Relaxed structures: Y4Te3S4

Shear strain was applied to Y4Te3S4 between [100] and [010]. The strain is the decrease of the right angle between them, in hundredths of a radian. Indices refer to the conventional cell of the ordered crystal (C2/m). Only the atoms relaxed in the strained cells.

Y4Te3S4 (C2/m), relaxed in LDA (CP2K):
{"group": "C2/m", "cell": {"a": 6.584, "b": 13.5, "c": 6.562, "beta": 103.3}, "sites": [["S", "4g", 0, 0.2829, 0], ["S", "4h", 0, 0.2093, 0.5], ["Te", "2a", 0, 0, 0], ["Te", "4i", 0.136, 0.5, 0.3619], ["Y", "8j", 0.2371, 0.3396, 0.7425]]}

Y4Te3S4 (C2/m), +1.2% shear strain between [100] and [010], relaxed in r2SCAN (our DFT code):
{"group": "P-1", "cell": {"a": 6.736, "b": 6.746, "c": 7.681, "alpha": 64.64, "beta": 84.42, "gamma": 76.87}, "sites": [["S", "2i", 0.0007, 0.281, 0.4358], ["S", "2i", 0.4992, 0.214, 0.5746], ["Te", "1a", 0, 0, 0], ["Te", "2i", 0.3667, 0.3683, 0.0002], ["Y", "2i", 0.2547, 0.5786, 0.322], ["Y", "2i", 0.2559, 0.9025, 0.6775]]}

Y4Te3S4 (C2/m), +1.2% shear strain between [100] and [010], relaxed in PBEsol (our DFT code):
{"group": "P-1", "cell": {"a": 6.636, "b": 6.655, "c": 7.559, "alpha": 64.57, "beta": 84.38, "gamma": 76.81}, "sites": [["S", "2i", 0.0009, 0.2814, 0.4347], ["S", "2i", 0.499, 0.2116, 0.5796], ["Te", "1a", 0, 0, 0], ["Te", "2i", 0.3644, 0.366, 0.9996], ["Y", "2i", 0.256, 0.5772, 0.321], ["Y", "2i", 0.2575, 0.8996, 0.6786]]}

Y4Te3S4 (C2/m), +1.2% shear strain between [100] and [010], relaxed in LDA (CP2K):
{"group": "P-1", "cell": {"a": 6.562, "b": 6.584, "c": 7.475, "alpha": 64.56, "beta": 84.32, "gamma": 76.69}, "sites": [["S", "2i", 0.001, 0.2816, 0.4341], ["S", "2i", 0.4989, 0.2107, 0.5815], ["Te", "1a", 0, 0, 0], ["Te", "2i", 0.3619, 0.364, 0.9997], ["Y", "2i", 0.2566, 0.5764, 0.3206], ["Y", "2i", 0.2584, 0.8981, 0.6791]]}

Y4Te3S4 (C2/m), +2.4% shear strain between [100] and [010], relaxed in r2SCAN (our DFT code):
{"group": "P-1", "cell": {"a": 6.736, "b": 6.746, "c": 7.645, "alpha": 65.2, "beta": 84.53, "gamma": 76.87}, "sites": [["S", "2i", 0.0013, 0.28, 0.4357], ["S", "2i", 0.4985, 0.2153, 0.5745], ["Te", "1a", 0, 0, 0], ["Te", "2i", 0.367, 0.3678, 0.0005], ["Y", "2i", 0.254, 0.5779, 0.3217], ["Y", "2i", 0.2565, 0.9037, 0.6771]]}

Y4Te3S4 (C2/m), +2.4% shear strain between [100] and [010], relaxed in PBEsol (our DFT code):
{"group": "P-1", "cell": {"a": 6.636, "b": 6.655, "c": 7.523, "alpha": 65.13, "beta": 84.49, "gamma": 76.81}, "sites": [["S", "2i", 0.0019, 0.2801, 0.4346], ["S", "2i", 0.4979, 0.213, 0.5795], ["Te", "1a", 0, 0, 0], ["Te", "2i", 0.3646, 0.366, 0.9992], ["Y", "2i", 0.2552, 0.5768, 0.3208], ["Y", "2i", 0.2583, 0.9004, 0.6783]]}

Y4Te3S4 (C2/m), +2.4% shear strain between [100] and [010], relaxed in LDA (CP2K):
{"group": "P-1", "cell": {"a": 6.562, "b": 6.585, "c": 7.439, "alpha": 65.12, "beta": 84.44, "gamma": 76.69}, "sites": [["S", "2i", 0.0019, 0.2803, 0.4339], ["S", "2i", 0.4979, 0.2121, 0.5814], ["Te", "1a", 0, 0, 0], ["Te", "2i", 0.3621, 0.3641, 0.9994], ["Y", "2i", 0.2558, 0.576, 0.3204], ["Y", "2i", 0.2592, 0.8988, 0.6788]]}

Y4Te3S4 (C2/m), +3.6% shear strain between [100] and [010], relaxed in r2SCAN (our DFT code):
{"group": "P-1", "cell": {"a": 6.736, "b": 6.747, "c": 7.608, "alpha": 65.76, "beta": 84.65, "gamma": 76.87}, "sites": [["S", "2i", 0.0019, 0.279, 0.4355], ["S", "2i", 0.4977, 0.2166, 0.5744], ["Te", "1a", 0, 0, 0], ["Te", "2i", 0.3675, 0.3672, 0.0008], ["Y", "2i", 0.2534, 0.5773, 0.3215], ["Y", "2i", 0.2571, 0.905, 0.6767]]}

Y4Te3S4 (C2/m), +3.6% shear strain between [100] and [010], relaxed in PBEsol (our DFT code):
{"group": "P-1", "cell": {"a": 6.636, "b": 6.656, "c": 7.488, "alpha": 65.69, "beta": 84.61, "gamma": 76.81}, "sites": [["S", "2i", 0.0028, 0.2789, 0.4344], ["S", "2i", 0.4969, 0.2145, 0.5794], ["Te", "1a", 0, 0, 0], ["Te", "2i", 0.3649, 0.3658, 0.9989], ["Y", "2i", 0.2543, 0.5765, 0.3206], ["Y", "2i", 0.259, 0.9012, 0.678]]}

Y4Te3S4 (C2/m), +3.6% shear strain between [100] and [010], relaxed in LDA (CP2K):
{"group": "P-1", "cell": {"a": 6.562, "b": 6.585, "c": 7.404, "alpha": 65.68, "beta": 84.56, "gamma": 76.69}, "sites": [["S", "2i", 0.0029, 0.279, 0.4338], ["S", "2i", 0.4968, 0.2136, 0.5812], ["Te", "1a", 0, 0, 0], ["Te", "2i", 0.3624, 0.3639, 0.9991], ["Y", "2i", 0.2549, 0.5757, 0.3203], ["Y", "2i", 0.2599, 0.8997, 0.6786]]}
